Relaxed crystal structures

MgTiH4 (P4/mmm), relaxed in r2SCAN:
{"group": "P4/mmm", "cell": {"a": 3.246, "c": 4.543}, "sites": [["Ti", "1a", 0, 0, 0], ["Mg", "1d", 0.5, 0.5, 0.5], ["H", "4i", 0, 0.5, 0.237]]}

MgTiH4 (P4/mmm), no spin, relaxed in r2SCAN:
{"group": "P4/mmm", "cell": {"a": 3.148, "c": 4.653}, "sites": [["Ti", "1a", 0, 0, 0], ["Mg", "1d", 0.5, 0.5, 0.5], ["H", "4i", 0, 0.5, 0.2359]]}

TiVH4 (P4/mmm), relaxed in r2SCAN:
{"group": "P4/mmm", "cell": {"a": 3.085, "c": 4.328}, "sites": [["V", "1a", 0, 0, 0], ["Ti", "1d", 0.5, 0.5, 0.5], ["H", "4i", 0, 0.5, 0.2408]]}

ScMnH4 (P4/mmm), relaxed in r2SCAN:
{"group": "P4/mmm", "cell": {"a": 3.263, "c": 4.595}, "sites": [["Mn", "1a", 0, 0, 0], ["Sc", "1d", 0.5, 0.5, 0.5], ["H", "4i", 0, 0.5, 0.2386]]}

ScMnH4 (P4/mmm), no spin, relaxed in r2SCAN:
{"group": "P4/mmm", "cell": {"a": 3.061, "c": 4.367}, "sites": [["Mn", "1a", 0, 0, 0], ["Sc", "1d", 0.5, 0.5, 0.5], ["H", "4i", 0, 0.5, 0.2016]]}

ZrTiH4 (P4/mmm), relaxed in r2SCAN:
{"group": "P4/mmm", "cell": {"a": 3.362, "c": 4.334}, "sites": [["Ti", "1a", 0, 0, 0], ["Zr", "1d", 0.5, 0.5, 0.5], ["H", "4i", 0, 0.5, 0.2317]]}

ScVH4 (P63/mmc), relaxed in r2SCAN:
{"group": "P6_3/mmc", "cell": {"a": 3.186, "c": 10.65}, "sites": [["V", "2a", 0, 0, 0], ["Sc", "2c", "1/3", "2/3", 0.25], ["H", "4e", 0, 0, 0.165], ["H", "4f", "1/3", "2/3", 0.0498]]}

ScVH4 (I41/amd), relaxed in r2SCAN:
{"group": "I4_1/amd", "origin": 1, "cell": {"a": 4.496, "c": 9.165}, "sites": [["V", "4a", 0, 0, 0], ["Sc", "4b", 0, 0, 0.5], ["H", "16f", 0.2251, 0.25, 0.125]]}

ScCrH4 (P4/mmm), relaxed in r2SCAN:
{"group": "P4/mmm", "cell": {"a": 3.231, "c": 4.473}, "sites": [["Cr", "1a", 0, 0, 0], ["Sc", "1d", 0.5, 0.5, 0.5], ["H", "4i", 0, 0.5, 0.2234]]}

ZrVH4 (P4/mmm), relaxed in r2SCAN:
{"group": "P4/mmm", "cell": {"a": 3.204, "c": 4.618}, "sites": [["V", "1a", 0, 0, 0], ["Zr", "1d", 0.5, 0.5, 0.5], ["H", "4i", 0, 0.5, 0.2201]]}

LuVH4 (P4/mmm), relaxed in r2SCAN:
{"group": "P4/mmm", "cell": {"a": 3.294, "c": 4.621}, "sites": [["V", "1a", 0, 0, 0], ["Lu", "1d", 0.5, 0.5, 0.5], ["H", "4i", 0, 0.5, 0.2121]]}
